Relaxed structures from a DFT study of Zn(iPr-amd) adsorbed on Cu(111)

They can include metastable forms and reference structures, such as a clean host or a free molecule. Learned potentials proposed many of the starting structures, and made any amorphous part.

A slab (C8Cu100H17N2Zn), relaxed in rev-vdW-DF2 with the first 50 atoms held:
128
Lattice="12.7551 0 0 -6.3776 11.0463 0 0 0 25" pbc="T T F"
Cu 1.275 0.736 6
Cu 3.826 0.736 6
Cu 6.378 0.736 6
Cu 8.929 0.736 6
Cu 11.48 0.736 6
Cu 0 2.946 6
Cu 2.551 2.946 6
Cu 5.102 2.946 6
Cu 7.653 2.946 6
Cu 10.204 2.946 6
Cu -1.276 5.155 6
Cu 1.275 5.155 6
Cu 3.826 5.155 6
Cu 6.378 5.155 6
Cu 8.929 5.155 6
Cu -2.551 7.364 6
Cu 0 7.364 6
Cu 2.551 7.364 6
Cu 5.102 7.364 6
Cu 7.653 7.364 6
Cu -3.827 9.573 6
Cu -1.276 9.573 6
Cu 1.275 9.573 6
Cu 3.826 9.573 6
Cu 6.378 9.573 6
Cu 0 0 8.083
Cu 2.551 0 8.083
Cu 5.102 0 8.083
Cu 7.653 0 8.083
Cu 10.204 0 8.083
Cu -1.276 2.209 8.083
Cu 1.276 2.209 8.083
Cu 3.826 2.209 8.083
Cu 6.378 2.209 8.083
Cu 8.929 2.209 8.083
Cu -2.551 4.418 8.083
Cu 0 4.418 8.083
Cu 2.551 4.418 8.083
Cu 5.102 4.418 8.083
Cu 7.653 4.418 8.083
Cu -3.827 6.628 8.083
Cu -1.276 6.628 8.083
Cu 1.275 6.628 8.083
Cu 3.826 6.628 8.083
Cu 6.378 6.628 8.083
Cu -5.102 8.837 8.083
Cu -2.551 8.837 8.083
Cu 0 8.837 8.083
Cu 2.551 8.837 8.083
Cu 5.102 8.837 8.083
Cu -0.007 1.474 10.122
Cu 2.545 1.474 10.152
Cu 5.101 1.476 10.151
Cu 7.65 1.475 10.153
Cu 10.205 1.473 10.156
Cu -1.278 3.681 10.153
Cu 1.27 3.682 10.153
Cu 3.82 3.681 10.157
Cu 6.373 3.685 10.152
Cu 8.925 3.683 10.155
Cu -2.557 5.893 10.15
Cu -0.003 5.893 10.152
Cu 2.549 5.894 10.151
Cu 5.098 5.893 10.154
Cu 7.647 5.892 10.151
Cu -3.831 8.1 10.15
Cu -1.279 8.102 10.153
Cu 1.273 8.103 10.152
Cu 3.824 8.103 10.152
Cu 6.374 8.106 10.157
Cu -5.107 10.312 10.151
Cu -2.554 10.312 10.152
Cu -0.002 10.312 10.153
Cu 2.549 10.312 10.153
Cu 5.099 10.316 10.154
Cu 1.268 0.737 12.204
Cu 3.824 0.741 12.209
Cu 6.372 0.74 12.219
Cu 8.922 0.74 12.215
Cu 11.477 0.744 12.236
Cu -0.011 2.948 12.215
Cu 2.541 2.947 12.231
Cu 7.641 2.949 12.217
Cu 5.093 2.95 12.217
Cu 10.19 2.952 12.219
Cu -1.284 5.162 12.206
Cu 1.268 5.159 12.212
Cu 3.818 5.158 12.218
Cu 6.369 5.159 12.218
Cu 8.918 5.162 12.214
Cu -2.557 7.367 12.217
Cu -0.006 7.37 12.215
Cu 2.544 7.368 12.215
Cu 5.093 7.368 12.217
Cu 7.644 7.367 12.215
Cu -3.83 9.573 12.207
Cu -1.279 9.576 12.218
Cu 1.269 9.578 12.217
Cu 3.819 9.581 12.217
Cu 6.368 9.577 12.228
Zn 0.092 1.455 14.257
H -4.073 9.908 14.666
H 10.005 3.328 14.758
H -0.708 4.905 14.836
H 3.645 1.067 14.898
C -4.085 9.84 15.77
N 1.135 0.922 15.941
N -0.51 2.413 15.938
C 9.999 3.34 15.864
C -0.746 4.865 15.939
C 3.595 0.947 15.995
H -4.995 9.294 16.06
H -3.203 9.259 16.078
H 9.568 2.388 16.205
H 9.346 4.165 16.184
H 4.494 0.401 16.32
H 0.281 5.002 16.311
H -1.361 5.709 16.289
C 2.313 0.196 16.376
H 3.613 1.954 16.441
C -1.332 3.521 16.389
C 0.482 1.855 16.637
H 2.292 0.08 17.477
H -1.377 3.518 17.497
C 0.806 2.255 18.051
H 1.137 3.304 18.079
H 1.596 1.633 18.484
H -0.089 2.178 18.686

A slab (C8Cu100H17N2Zn), relaxed in rev-vdW-DF2 with the first 50 atoms held:
128
Lattice="12.7551 0 0 -6.3776 11.0463 0 0 0 25" pbc="T T F"
Cu 1.275 0.736 6
Cu 3.826 0.736 6
Cu 6.378 0.736 6
Cu 8.929 0.736 6
Cu 11.48 0.736 6
Cu 0 2.946 6
Cu 2.551 2.946 6
Cu 5.102 2.946 6
Cu 7.653 2.946 6
Cu 10.204 2.946 6
Cu -1.276 5.155 6
Cu 1.275 5.155 6
Cu 3.826 5.155 6
Cu 6.378 5.155 6
Cu 8.929 5.155 6
Cu -2.551 7.364 6
Cu 0 7.364 6
Cu 2.551 7.364 6
Cu 5.102 7.364 6
Cu 7.653 7.364 6
Cu -3.827 9.573 6
Cu -1.276 9.573 6
Cu 1.275 9.573 6
Cu 3.826 9.573 6
Cu 6.378 9.573 6
Cu 0 0 8.083
Cu 2.551 0 8.083
Cu 5.102 0 8.083
Cu 7.653 0 8.083
Cu 10.204 0 8.083
Cu -1.276 2.209 8.083
Cu 1.276 2.209 8.083
Cu 3.826 2.209 8.083
Cu 6.378 2.209 8.083
Cu 8.929 2.209 8.083
Cu -2.551 4.418 8.083
Cu 0 4.418 8.083
Cu 2.551 4.418 8.083
Cu 5.102 4.418 8.083
Cu 7.653 4.418 8.083
Cu -3.827 6.628 8.083
Cu -1.276 6.628 8.083
Cu 1.275 6.628 8.083
Cu 3.826 6.628 8.083
Cu 6.378 6.628 8.083
Cu -5.102 8.837 8.083
Cu -2.551 8.837 8.083
Cu 0 8.837 8.083
Cu 2.551 8.837 8.083
Cu 5.102 8.837 8.083
Cu -0.002 1.472 10.137
Cu 10.201 1.473 10.14
Cu -1.28 3.687 10.133
Cu 3.823 3.686 10.15
Cu 2.55 5.895 10.149
Cu 2.543 1.474 10.157
Cu 5.095 1.476 10.153
Cu 7.649 1.477 10.154
Cu 1.267 3.681 10.154
Cu 6.372 3.687 10.151
Cu 8.928 3.683 10.153
Cu -2.556 5.894 10.156
Cu -0.008 5.892 10.155
Cu 5.101 5.896 10.152
Cu 7.649 5.895 10.154
Cu -3.831 8.105 10.155
Cu -1.281 8.103 10.153
Cu 1.272 8.101 10.151
Cu 3.825 8.103 10.15
Cu 6.374 8.106 10.154
Cu -5.107 10.313 10.157
Cu -2.556 10.312 10.154
Cu -0.005 10.311 10.152
Cu 2.549 10.313 10.154
Cu 5.099 10.322 10.163
Cu 1.263 0.743 12.232
Cu 3.816 0.74 12.222
Cu 6.364 0.739 12.212
Cu 8.916 0.74 12.21
Cu 11.475 0.752 12.244
Cu -0.005 2.951 12.205
Cu 2.549 2.952 12.208
Cu 5.094 2.951 12.216
Cu 7.64 2.953 12.211
Cu 10.188 2.954 12.21
Cu -1.289 5.155 12.224
Cu 1.271 5.167 12.201
Cu 3.822 5.164 12.212
Cu 6.369 5.162 12.22
Cu 8.917 5.163 12.22
Cu -2.56 7.369 12.219
Cu -0.011 7.37 12.213
Cu 2.544 7.372 12.214
Cu 5.095 7.371 12.218
Cu 7.644 7.371 12.219
Cu -3.836 9.58 12.222
Cu -1.286 9.578 12.219
Cu 1.264 9.575 12.211
Cu 3.821 9.578 12.213
Cu 6.369 9.581 12.222
Zn -1.233 2.324 14.256
H 8.78 0.312 14.74
H 1.926 3.598 14.676
H 8.001 2.771 14.807
H 0.287 5.605 14.881
C 8.752 0.314 15.845
C 1.972 3.57 15.78
N 10.403 2.093 15.935
C 8.019 2.729 15.911
N -0.424 3.194 15.928
C 0.377 5.522 15.978
H 2.175 2.531 16.08
H 2.811 4.206 16.096
H 3.113 10.625 16.197
H 1.369 11.036 16.153
H 7.012 2.447 16.257
H 8.246 3.742 16.277
H 1.195 6.184 16.304
C 9.073 1.712 16.371
C 0.651 4.064 16.368
H -0.565 5.882 16.419
C -1.521 2.886 16.62
H 9.049 1.67 17.479
H 0.742 4.011 17.471
C -1.818 3.361 18.017
H 10.042 3.999 18.016
H -0.987 3.935 18.44
H 10.729 2.506 18.676

A slab (C8Cu100H17N2Zn), relaxed in rev-vdW-DF2 with the first 50 atoms held:
128
Lattice="12.7551 0 0 -6.3776 11.0463 0 0 0 25" pbc="T T F"
Cu 1.275 0.736 6
Cu 3.826 0.736 6
Cu 6.378 0.736 6
Cu 8.929 0.736 6
Cu 11.48 0.736 6
Cu 0 2.946 6
Cu 2.551 2.946 6
Cu 5.102 2.946 6
Cu 7.653 2.946 6
Cu 10.204 2.946 6
Cu -1.276 5.155 6
Cu 1.275 5.155 6
Cu 3.826 5.155 6
Cu 6.378 5.155 6
Cu 8.929 5.155 6
Cu -2.551 7.364 6
Cu 0 7.364 6
Cu 2.551 7.364 6
Cu 5.102 7.364 6
Cu 7.653 7.364 6
Cu -3.827 9.573 6
Cu -1.276 9.573 6
Cu 1.275 9.573 6
Cu 3.826 9.573 6
Cu 6.378 9.573 6
Cu 0 0 8.083
Cu 2.551 0 8.083
Cu 5.102 0 8.083
Cu 7.653 0 8.083
Cu 10.204 0 8.083
Cu -1.276 2.209 8.083
Cu 1.276 2.209 8.083
Cu 3.826 2.209 8.083
Cu 6.378 2.209 8.083
Cu 8.929 2.209 8.083
Cu -2.551 4.418 8.083
Cu 0 4.418 8.083
Cu 2.551 4.418 8.083
Cu 5.102 4.418 8.083
Cu 7.653 4.418 8.083
Cu -3.827 6.628 8.083
Cu -1.276 6.628 8.083
Cu 1.275 6.628 8.083
Cu 3.826 6.628 8.083
Cu 6.378 6.628 8.083
Cu -5.102 8.837 8.083
Cu -2.551 8.837 8.083
Cu 0 8.837 8.083
Cu 2.551 8.837 8.083
Cu 5.102 8.837 8.083
Cu 2.553 1.475 10.148
Cu 7.646 1.476 10.15
Cu 10.196 1.48 10.143
Cu -2.563 5.897 10.133
Cu -0.007 5.891 10.105
Cu 2.566 5.902 10.115
Cu 5.105 5.897 10.149
Cu 6.375 8.105 10.147
Cu 2.544 10.309 10.148
Cu 5.098 10.316 10.142
Cu -0.003 1.502 10.194
Cu 5.1 1.475 10.153
Cu -1.25 3.665 10.201
Cu 1.248 3.653 10.18
Cu 3.819 3.684 10.152
Cu 6.373 3.686 10.154
Cu 8.927 3.688 10.151
Cu 7.646 5.897 10.152
Cu -3.829 8.105 10.158
Cu -1.276 8.092 10.163
Cu 1.263 8.092 10.164
Cu 3.824 8.105 10.15
Cu -5.107 10.32 10.15
Cu -2.552 10.31 10.153
Cu -0.004 10.307 10.155
Cu 1.333 5.167 12.088
Cu 3.825 0.739 12.219
Cu 6.369 0.737 12.217
Cu 8.911 0.736 12.209
Cu 11.457 0.744 12.165
Cu 1.277 0.762 12.197
Cu 2.554 2.945 12.22
Cu 5.098 2.949 12.221
Cu 7.639 2.949 12.217
Cu 10.182 2.955 12.205
Cu -1.337 5.177 12.16
Cu 3.838 5.163 12.207
Cu 6.368 5.162 12.221
Cu 8.902 5.164 12.213
Cu -2.576 7.377 12.236
Cu 2.553 7.371 12.222
Cu 5.096 7.375 12.217
Cu 7.638 7.376 12.221
Cu -3.837 9.585 12.216
Cu -1.282 9.571 12.218
Cu 1.263 9.568 12.218
Cu 3.814 9.577 12.213
Cu 6.367 9.583 12.198
Cu -0.016 7.343 12.265
Cu 0.013 3.035 12.779
H 11.609 1.11 14.107
Zn 0.051 5.566 14.059
N -0.056 2.686 14.827
H 1.138 0.275 14.862
C -0.719 1.389 15.103
H 3.259 5.612 15.093
H 6.085 10.316 15.18
C 0.207 0.215 15.449
H 1.434 7.359 15.44
H 10.14 2.304 15.619
N 0.713 4.725 15.64
C 0.45 3.415 15.819
H 10.238 0.562 15.975
C 10.801 1.509 15.997
H 3.333 4.159 16.111
C 3.084 5.231 16.112
H 0.477 0.153 16.512
C 1.625 5.472 16.519
C 1.282 6.959 16.459
H 3.774 5.747 16.797
H 0.237 7.14 16.752
H 11.046 1.732 17.045
H 1.935 7.534 17.131
C 0.758 2.84 17.187
H 0.364 1.836 17.32
H 1.848 2.793 17.333
H 1.489 5.143 17.564
H 0.344 3.483 17.977

A slab (C8Cu100H17N2Zn), relaxed in rev-vdW-DF2 with the first 50 atoms held:
128
Lattice="12.7551 0 0 -6.3776 11.0463 0 0 0 25" pbc="T T F"
Cu 1.275 0.736 6
Cu 3.826 0.736 6
Cu 6.378 0.736 6
Cu 8.929 0.736 6
Cu 11.48 0.736 6
Cu 0 2.946 6
Cu 2.551 2.946 6
Cu 5.102 2.946 6
Cu 7.653 2.946 6
Cu 10.204 2.946 6
Cu -1.276 5.155 6
Cu 1.275 5.155 6
Cu 3.826 5.155 6
Cu 6.378 5.155 6
Cu 8.929 5.155 6
Cu -2.551 7.364 6
Cu 0 7.364 6
Cu 2.551 7.364 6
Cu 5.102 7.364 6
Cu 7.653 7.364 6
Cu -3.827 9.573 6
Cu -1.276 9.573 6
Cu 1.275 9.573 6
Cu 3.826 9.573 6
Cu 6.378 9.573 6
Cu 0 0 8.083
Cu 2.551 0 8.083
Cu 5.102 0 8.083
Cu 7.653 0 8.083
Cu 10.204 0 8.083
Cu -1.276 2.209 8.083
Cu 1.276 2.209 8.083
Cu 3.826 2.209 8.083
Cu 6.378 2.209 8.083
Cu 8.929 2.209 8.083
Cu -2.551 4.418 8.083
Cu 0 4.418 8.083
Cu 2.551 4.418 8.083
Cu 5.102 4.418 8.083
Cu 7.653 4.418 8.083
Cu -3.827 6.628 8.083
Cu -1.276 6.628 8.083
Cu 1.275 6.628 8.083
Cu 3.826 6.628 8.083
Cu 6.378 6.628 8.083
Cu -5.102 8.837 8.083
Cu -2.551 8.837 8.083
Cu 0 8.837 8.083
Cu 2.551 8.837 8.083
Cu 5.102 8.837 8.083
Cu 5.1 1.474 10.15
Cu 7.649 1.473 10.149
Cu 5.095 5.893 10.134
Cu 7.651 5.891 10.136
Cu 6.372 8.103 10.139
Cu -0.003 1.476 10.152
Cu 2.55 1.476 10.152
Cu 10.2 1.476 10.152
Cu -1.279 3.686 10.154
Cu 1.272 3.686 10.154
Cu 3.823 3.69 10.157
Cu 6.374 3.69 10.156
Cu 8.925 3.687 10.156
Cu -2.554 5.895 10.155
Cu -0.003 5.894 10.154
Cu 2.549 5.894 10.159
Cu -3.834 8.099 10.156
Cu -1.279 8.102 10.152
Cu 1.273 8.102 10.154
Cu 3.83 8.098 10.159
Cu -5.104 10.311 10.152
Cu -2.552 10.311 10.151
Cu -0.003 10.308 10.152
Cu 2.546 10.311 10.151
Cu 5.097 10.311 10.154
Cu 1.27 0.745 12.211
Cu 3.819 0.74 12.215
Cu 6.369 0.737 12.212
Cu 8.921 0.74 12.216
Cu 11.472 0.746 12.213
Cu 5.091 2.945 12.208
Cu 7.647 2.945 12.205
Cu -0.007 2.952 12.218
Cu 2.544 2.953 12.217
Cu 10.198 2.952 12.219
Cu -1.283 5.16 12.22
Cu 1.269 5.16 12.219
Cu 3.823 5.165 12.235
Cu 6.367 5.159 12.211
Cu 8.92 5.163 12.222
Cu -2.558 7.37 12.219
Cu -0.008 7.369 12.219
Cu 2.542 7.37 12.222
Cu 5.092 7.366 12.229
Cu 7.647 7.368 12.217
Cu -3.83 9.577 12.211
Cu -1.282 9.577 12.218
Cu 1.268 9.577 12.22
Cu 3.816 9.579 12.211
Cu 6.371 9.581 12.206
Zn 6.327 6.554 14.258
H 7.029 3.222 14.645
H 4.807 9.61 14.77
H -5.387 9.95 14.822
H 9.262 4.494 14.957
C 6.949 3.158 15.746
N 6.965 5.58 15.946
N 6.297 7.697 15.937
C 4.822 9.63 15.875
C -5.427 9.933 15.925
H 5.88 3.122 15.999
C 9.126 4.401 16.049
H 7.425 2.219 16.062
H 3.973 9.03 16.232
H 4.682 10.675 16.192
H -4.468 9.53 16.285
H -5.527 10.971 16.278
H 9.631 3.478 16.377
C 7.63 4.367 16.386
C 6.148 9.069 16.387
H 9.623 5.261 16.523
C 6.875 6.717 16.638
H 7.522 4.262 17.484
H 6.118 9.09 17.495
C 7.359 6.903 18.05
H 8.173 7.641 18.076
H 7.728 5.968 18.485
H 6.548 7.288 18.685
